Relaxed crystal structures

ScIn2N3 (I4/mmm), relaxed in r2SCAN:
{"group": "I4/mmm", "cell": {"a": 3.259, "c": 13.818}, "sites": [["Sc", "2a", 0, 0, 0], ["In", "4e", 0, 0, 0.3338], ["N", "2b", 0, 0, 0.5], ["N", "4e", 0, 0, 0.1652]]}

ScIn2N3 (Cmc21), relaxed in r2SCAN:
{"group": "Cmc2_1", "cell": {"a": 10.612, "b": 6.12, "c": 5.604}, "sites": [["In", "8b", 0.1658, 0.3306, 0], ["Sc", "4a", 0, 0.1667, 0.4999], ["N", "8b", 0.163, 0.3313, 0.3885], ["N", "4a", 0, 0.1573, 0.8757]]}

ScIn2N3 (Pnma), relaxed in r2SCAN:
{"group": "Pnma", "cell": {"a": 16.844, "b": 3.353, "c": 5.904}, "sites": [["Sc", "4c", 0.0016, 0.25, 0.7714], ["In", "4c", 0.1326, 0.25, 0.4429], ["In", "4c", 0.1934, 0.25, 0.9629], ["N", "4c", 0.0721, 0.25, 0.0923], ["N", "4c", 0.0677, 0.75, 0.5778], ["N", "4c", 0.2489, 0.25, 0.3077]]}

ScIn2N3 (Pnma), no spin, relaxed in r2SCAN:
{"group": "Pnma", "cell": {"a": 16.913, "b": 3.379, "c": 5.789}, "sites": [["Sc", "4c", 0.0024, 0.25, 0.7652], ["In", "4c", 0.1316, 0.25, 0.4308], ["In", "4c", 0.1948, 0.25, 0.9426], ["N", "4c", 0.0748, 0.25, 0.089], ["N", "4c", 0.0663, 0.75, 0.5791], ["N", "4c", 0.2436, 0.25, 0.5934]]}

ScIn2N3 (Cm), relaxed in r2SCAN:
{"group": "Cm", "cell": {"a": 106.677, "b": 3.404, "c": 5.681, "beta": 89.53}, "sites": [["Sc", "2a", 0.1188, 0, 0], ["Sc", "2a", 0.1168, 0.5, 0.4531], ["N", "2a", 0.1054, 0, 0.6636], ["N", "2a", 0.1065, 0.5, 0.136], ["Sc", "2a", 0.0934, 0, 0.3206], ["Sc", "2a", 0.0947, 0.5, 0.8175], ["N", "2a", 0.0817, 0, -0.0002], ["N", "2a", 0.0824, 0.5, 0.4838], ["Sc", "2a", 0.07, 0, 0.6669], ["Sc", "2a", 0.0703, 0.5, 0.158], ["N", "2a", 0.0579, 0, 0.3394], ["N", "2a", 0.0586, 0.5, 0.8291], ["Sc", "2a", 0.0461, 0, 0.0099], ["Sc", "2a", 0.0464, 0.5, 0.5014], ["N", "2a", 0.034, 0, 0.6845], ["N", "2a", 0.0347, 0.5, 0.169], ["Sc", "2a", 0.0219, 0, 0.3516], ["Sc", "2a", 0.0229, 0.5, 0.8465], ["N", "2a", 0.01, 0, 0.0335], ["N", "2a", 0.011, 0.5, 0.5039], ["Sc", "2a", -0.0009, 0, 0.7127], ["Sc", "2a", -0.0017, 0.5, 0.1735], ["N", "2a", 0.1257, 0, 0.328], ["N", "2a", 0.4909, 0, 0.8409], ["In", "2a", 0.1433, 0, 0.488], ["N", "2a", 0.1384, 0, 0.8568], ["In", "2a", 0.1496, 0.5, 0.98], ["N", "2a", 0.1527, 0.5, 0.3524], ["In", "2a", 0.1714, 0.5, 0.4783], ["N", "2a", 0.1693, 0.5, 0.8563], ["In", "2a", 0.1799, 0, 0.9744], ["N", "2a", 0.1814, 0, 0.3517], ["In", "2a", 0.2003, 0, 0.4723], ["N", "2a", 0.1993, 0, 0.8514], ["In", "2a", 0.2098, 0.5, 0.97], ["N", "2a", 0.2105, 0.5, 0.3485], ["In", "2a", 0.2295, 0.5, 0.4675], ["N", "2a", 0.229, 0.5, 0.8467], ["In", "2a", 0.2394, 0, 0.9657], ["N", "2a", 0.2398, 0, 0.3445], ["In", "2a", 0.2588, 0, 0.4629], ["N", "2a", 0.2585, 0, 0.842], ["In", "2a", 0.2689, 0.5, 0.9613], ["N", "2a", 0.2692, 0.5, 0.3402], ["In", "2a", 0.2882, 0.5, 0.4584], ["N", "2a", 0.288, 0.5, 0.8375], ["In", "2a", 0.2984, 0, 0.9569], ["N", "2a", 0.2986, 0, 0.3358], ["In", "2a", 0.3177, 0, 0.4539], ["N", "2a", 0.3175, 0, 0.833], ["In", "2a", 0.3278, 0.5, 0.9524], ["N", "2a", 0.3281, 0.5, 0.3314], ["In", "2a", 0.3472, 0.5, 0.4495], ["N", "2a", 0.3469, 0.5, 0.8285], ["In", "2a", 0.3572, 0, 0.9481], ["N", "2a", 0.3575, 0, 0.3271], ["In", "2a", 0.3767, 0, 0.445], ["N", "2a", 0.3763, 0, 0.8239], ["In", "2a", 0.3865, 0.5, 0.9438], ["N", "2a", 0.3871, 0.5, 0.3228], ["In", "2a", 0.4063, 0.5, 0.4403], ["N", "2a", 0.4055, 0.5, 0.819], ["In", "2a", 0.4157, 0, 0.9399], ["N", "2a", 0.4168, 0, 0.3187], ["In", "2a", 0.4362, 0, 0.4356], ["N", "2a", 0.4346, 0, 0.8132], ["In", "2a", 0.4445, 0.5, 0.9375], ["N", "2a", 0.4469, 0.5, 0.3146], ["In", "2a", 0.4666, 0.5, 0.4337], ["N", "2a", 0.4632, 0.5, 0.8061], ["In", "2a", 0.4722, 0, -0.0529], ["N", "2a", 0.4779, 0, 0.3159]]}

ScIn2N3 (P-3m1), relaxed in r2SCAN:
{"group": "P-3m1", "cell": {"a": 3.269, "c": 7.909}, "sites": [["Sc", "1a", 0, 0, 0], ["In", "2d", "2/3", "1/3", 0.329], ["N", "2d", "1/3", "2/3", 0.1572], ["N", "1b", 0, 0, 0.5]]}

ScIn2N3 (P3m1), relaxed in r2SCAN:
{"group": "P3m1", "cell": {"a": 3.408, "c": 109.549}, "sites": [["N", "1a", 0, 0, 0], ["Sc", "1b", "1/3", "2/3", 0.0133], ["N", "1c", "2/3", "1/3", 0.023], ["Sc", "1a", 0, 0, 0.0362], ["N", "1b", "1/3", "2/3", 0.0462], ["Sc", "1c", "2/3", "1/3", 0.0591], ["N", "1a", 0, 0, 0.0693], ["Sc", "1b", "1/3", "2/3", 0.0821], ["N", "1c", "2/3", "1/3", 0.0923], ["Sc", "1a", 0, 0, 0.1051], ["N", "1b", "1/3", "2/3", 0.1153], ["Sc", "1c", "2/3", "1/3", 0.1281], ["N", "1a", 0, 0, 0.1383], ["Sc", "1b", "1/3", "2/3", 0.1511], ["N", "1c", "2/3", "1/3", 0.1613], ["Sc", "1a", 0, 0, 0.1741], ["N", "1b", "1/3", "2/3", 0.1843], ["Sc", "1c", "2/3", "1/3", 0.1971], ["N", "1a", 0, 0, 0.2073], ["Sc", "1b", "1/3", "2/3", 0.2201], ["N", "1c", "2/3", "1/3", 0.2302], ["Sc", "1a", 0, 0, 0.2431], ["N", "1b", "1/3", "2/3", 0.253], ["Sc", "1c", "2/3", "1/3", 0.2661], ["N", "1a", 0, 0, 0.2754], ["Sc", "1b", "1/3", "2/3", 0.2895], ["N", "1c", "2/3", "1/3", 0.2972], ["In", "1c", "2/3", "1/3", 0.3164], ["N", "1b", "1/3", "2/3", 0.3242], ["In", "1b", "1/3", "2/3", 0.3436], ["N", "1a", 0, 0, 0.3512], ["In", "1a", 0, 0, 0.3707], ["N", "1c", "2/3", "1/3", 0.3781], ["In", "1c", "2/3", "1/3", 0.3977], ["N", "1a", 0, 0, 0.4051], ["In", "1a", 0, 0, 0.4246], ["N", "1c", "2/3", "1/3", 0.432], ["In", "1c", "2/3", "1/3", 0.4516], ["N", "1a", 0, 0, 0.4589], ["In", "1a", 0, 0, 0.4785], ["N", "1c", "2/3", "1/3", 0.4858], ["In", "1c", "2/3", "1/3", 0.5054], ["N", "1a", 0, 0, 0.5127], ["In", "1a", 0, 0, 0.5323], ["N", "1c", "2/3", "1/3", 0.5397], ["In", "1c", "2/3", "1/3", 0.5592], ["N", "1a", 0, 0, 0.5666], ["In", "1a", 0, 0, 0.5861], ["N", "1c", "2/3", "1/3", 0.5935], ["In", "1c", "2/3", "1/3", 0.613], ["N", "1a", 0, 0, 0.6204], ["In", "1a", 0, 0, 0.64], ["N", "1c", "2/3", "1/3", 0.6473], ["In", "1c", "2/3", "1/3", 0.6669], ["N", "1a", 0, 0, 0.6743], ["In", "1a", 0, 0, 0.6938], ["N", "1c", "2/3", "1/3", 0.7012], ["In", "1c", "2/3", "1/3", 0.7207], ["N", "1a", 0, 0, 0.7281], ["In", "1a", 0, 0, 0.7476], ["N", "1c", "2/3", "1/3", 0.755], ["In", "1c", "2/3", "1/3", 0.7746], ["N", "1a", 0, 0, 0.782], ["In", "1a", 0, 0, 0.8015], ["N", "1c", "2/3", "1/3", 0.8089], ["In", "1c", "2/3", "1/3", 0.8284], ["N", "1a", 0, 0, 0.8358], ["In", "1a", 0, 0, 0.8553], ["N", "1c", "2/3", "1/3", 0.8628], ["In", "1c", "2/3", "1/3", 0.8823], ["N", "1a", 0, 0, 0.8897], ["In", "1a", 0, 0, 0.9092], ["N", "1c", "2/3", "1/3", 0.9167], ["In", "1c", "2/3", "1/3", 0.9361], ["N", "1a", 0, 0, 0.9437], ["In", "1a", 0, 0, 0.9631], ["N", "1c", "2/3", "1/3", 0.9709], ["In", "1c", "2/3", "1/3", 0.9901]]}

ScIn2N3 (Cmc21), relaxed in r2SCAN:
{"group": "Cmc2_1", "cell": {"a": 3.545, "b": 18.319, "c": 5.602}, "sites": [["Sc", "4a", 0, 0.0562, 0.005], ["In", "4a", 0, 0.3914, 0.0077], ["In", "4a", 0, 0.7217, 0.0071], ["N", "4a", 0, 0.052, 0.3819], ["N", "4a", 0, 0.3914, 0.397], ["N", "4a", 0, 0.7211, 0.3938]]}

ScIn2N3 (P3m1), relaxed in r2SCAN:
{"group": "P3m1", "cell": {"a": 3.601, "c": 103.931}, "sites": [["Sc", "1b", "1/3", "2/3", 0], ["N", "1c", "2/3", "1/3", 0.0032], ["Sc", "1c", "2/3", "1/3", 0.0234], ["N", "1b", "1/3", "2/3", 0.0257], ["Sc", "1b", "1/3", "2/3", 0.0461], ["N", "1c", "2/3", "1/3", 0.0483], ["Sc", "1c", "2/3", "1/3", 0.0687], ["N", "1b", "1/3", "2/3", 0.0709], ["Sc", "1b", "1/3", "2/3", 0.0913], ["N", "1c", "2/3", "1/3", 0.0935], ["Sc", "1c", "2/3", "1/3", 0.1139], ["N", "1b", "1/3", "2/3", 0.1161], ["Sc", "1b", "1/3", "2/3", 0.1365], ["N", "1c", "2/3", "1/3", 0.1387], ["Sc", "1c", "2/3", "1/3", 0.1591], ["N", "1b", "1/3", "2/3", 0.1613], ["Sc", "1b", "1/3", "2/3", 0.1817], ["N", "1c", "2/3", "1/3", 0.1839], ["Sc", "1c", "2/3", "1/3", 0.2043], ["N", "1b", "1/3", "2/3", 0.2065], ["Sc", "1b", "1/3", "2/3", 0.2269], ["N", "1c", "2/3", "1/3", 0.2291], ["Sc", "1c", "2/3", "1/3", 0.2495], ["N", "1b", "1/3", "2/3", 0.2517], ["Sc", "1b", "1/3", "2/3", 0.2719], ["N", "1c", "2/3", "1/3", 0.2739], ["In", "1c", "2/3", "1/3", 0.2957], ["N", "1b", "1/3", "2/3", 0.3003], ["In", "1b", "1/3", "2/3", 0.3221], ["N", "1c", "2/3", "1/3", 0.3275], ["In", "1c", "2/3", "1/3", 0.349], ["N", "1b", "1/3", "2/3", 0.3547], ["In", "1b", "1/3", "2/3", 0.376], ["N", "1c", "2/3", "1/3", 0.3819], ["In", "1c", "2/3", "1/3", 0.403], ["N", "1b", "1/3", "2/3", 0.409], ["In", "1b", "1/3", "2/3", 0.4301], ["N", "1c", "2/3", "1/3", 0.4361], ["In", "1c", "2/3", "1/3", 0.4572], ["N", "1b", "1/3", "2/3", 0.4633], ["In", "1b", "1/3", "2/3", 0.4843], ["N", "1c", "2/3", "1/3", 0.4904], ["In", "1c", "2/3", "1/3", 0.5114], ["N", "1b", "1/3", "2/3", 0.5176], ["In", "1b", "1/3", "2/3", 0.5386], ["N", "1c", "2/3", "1/3", 0.5447], ["In", "1c", "2/3", "1/3", 0.5657], ["N", "1b", "1/3", "2/3", 0.5719], ["In", "1b", "1/3", "2/3", 0.5929], ["N", "1c", "2/3", "1/3", 0.599], ["In", "1c", "2/3", "1/3", 0.62], ["N", "1b", "1/3", "2/3", 0.6263], ["In", "1b", "1/3", "2/3", 0.6473], ["N", "1a", 0, 0, 0.6537], ["In", "1a", 0, 0, 0.6747], ["N", "1c", "2/3", "1/3", 0.681], ["In", "1c", "2/3", "1/3", 0.7021], ["N", "1b", "1/3", "2/3", 0.7083], ["In", "1b", "1/3", "2/3", 0.7293], ["N", "1c", "2/3", "1/3", 0.7355], ["In", "1c", "2/3", "1/3", 0.7565], ["N", "1b", "1/3", "2/3", 0.7627], ["In", "1b", "1/3", "2/3", 0.7837], ["N", "1c", "2/3", "1/3", 0.7899], ["In", "1c", "2/3", "1/3", 0.8108], ["N", "1b", "1/3", "2/3", 0.817], ["In", "1b", "1/3", "2/3", 0.838], ["N", "1c", "2/3", "1/3", 0.8442], ["In", "1c", "2/3", "1/3", 0.8652], ["N", "1b", "1/3", "2/3", 0.8713], ["In", "1b", "1/3", "2/3", 0.8923], ["N", "1c", "2/3", "1/3", 0.8985], ["In", "1c", "2/3", "1/3", 0.9195], ["N", "1b", "1/3", "2/3", 0.9256], ["In", "1b", "1/3", "2/3", 0.9467], ["N", "1c", "2/3", "1/3", 0.9525], ["In", "1c", "2/3", "1/3", 0.9739], ["N", "1b", "1/3", "2/3", 0.9791]]}

ScIn2N3 (Pc), relaxed in r2SCAN:
{"group": "Pc", "cell": {"a": 48.118, "b": 3.363, "c": 6.311, "beta": 89.94}, "sites": [["Sc", "2a", 0, 0.0674, 0.968], ["N", "2a", 0.0061, 0.5095, 0.2158], ["Sc", "2a", 0.0488, 0.5029, 0.2164], ["N", "2a", 0.052, 0.0095, 0.9673], ["Sc", "2a", 0.0953, 0.0028, 0.9665], ["N", "2a", 0.0988, 0.5006, 0.2166], ["Sc", "2a", 0.142, 0.5005, 0.2162], ["N", "2a", 0.1455, 0.0014, 0.9662], ["Sc", "2a", 0.1886, 0.0039, 0.966], ["N", "2a", 0.1921, 0.502, 0.2158], ["Sc", "2a", 0.2343, 0.5109, 0.2153], ["N", "2a", 0.2389, 0.0149, 0.9654], ["In", "2a", 0.2851, 0.1492, -0.0189], ["N", "2a", 0.2977, 0.6609, 0.172], ["In", "2a", 0.3439, 0.7197, 0.1689], ["N", "2a", 0.3577, 0.2228, -0.0107], ["In", "2a", 0.4035, 0.2409, -0.0086], ["N", "2a", 0.4176, 0.7418, 0.1697], ["In", "2a", 0.4632, 0.7472, 0.1667], ["N", "2a", 0.4775, 0.2475, -0.0117], ["In", "2a", 0.523, 0.2492, -0.0092], ["N", "2a", 0.5374, 0.7492, 0.1689], ["In", "2a", 0.5828, 0.7497, 0.1657], ["N", "2a", 0.5972, 0.2497, -0.0126], ["In", "2a", 0.6426, 0.2498, -0.0101], ["N", "2a", 0.6571, 0.7498, 0.168], ["In", "2a", 0.7024, 0.7496, 0.1648], ["N", "2a", 0.7169, 0.2496, -0.0135], ["In", "2a", 0.7622, 0.2487, -0.011], ["N", "2a", 0.7767, 0.7486, 0.1671], ["In", "2a", 0.8221, 0.7458, 0.164], ["N", "2a", 0.8366, 0.2453, -0.0144], ["In", "2a", 0.8819, 0.2358, -0.0121], ["N", "2a", 0.8962, 0.7346, 0.1667], ["In", "2a", 0.9419, 0.6986, 0.1643], ["N", "2a", 0.9556, 0.1961, -0.0186]]}

ScIn2N3 (P63mc), relaxed in r2SCAN:
{"group": "P6_3mc", "cell": {"a": 3.543, "c": 16.731}, "sites": [["Sc", "2b", "1/3", "2/3", 0], ["N", "2b", "2/3", "1/3", 0.0325], ["In", "2b", "2/3", "1/3", 0.1628], ["N", "2b", "1/3", "2/3", 0.2034], ["In", "2b", "1/3", "2/3", 0.3336], ["N", "2b", "2/3", "1/3", 0.3747]]}

ScIn2N3 (P3m1), relaxed in r2SCAN:
{"group": "P3m1", "cell": {"a": 3.563, "c": 32.958}, "sites": [["Sc", "1a", 0, 0, 0], ["Sc", "1a", 0, 0, 0.1541], ["Sc", "1b", "1/3", "2/3", 0.077], ["Sc", "1b", "1/3", "2/3", 0.2326], ["In", "1a", 0, 0, 0.3164], ["In", "1a", 0, 0, 0.4888], ["In", "1a", 0, 0, 0.6613], ["In", "1a", 0, 0, 0.8337], ["In", "1b", "1/3", "2/3", 0.4026], ["In", "1b", "1/3", "2/3", 0.5751], ["In", "1b", "1/3", "2/3", 0.7475], ["In", "1b", "1/3", "2/3", 0.9198], ["N", "1a", 0, 0, 0.0628], ["N", "1a", 0, 0, 0.2169], ["N", "1a", 0, 0, 0.3829], ["N", "1a", 0, 0, 0.5553], ["N", "1a", 0, 0, 0.7278], ["N", "1a", 0, 0, 0.9002], ["N", "1b", "1/3", "2/3", 0.1398], ["N", "1b", "1/3", "2/3", 0.2966], ["N", "1b", "1/3", "2/3", 0.4691], ["N", "1b", "1/3", "2/3", 0.6416], ["N", "1b", "1/3", "2/3", 0.814], ["N", "1b", "1/3", "2/3", 0.9863]]}
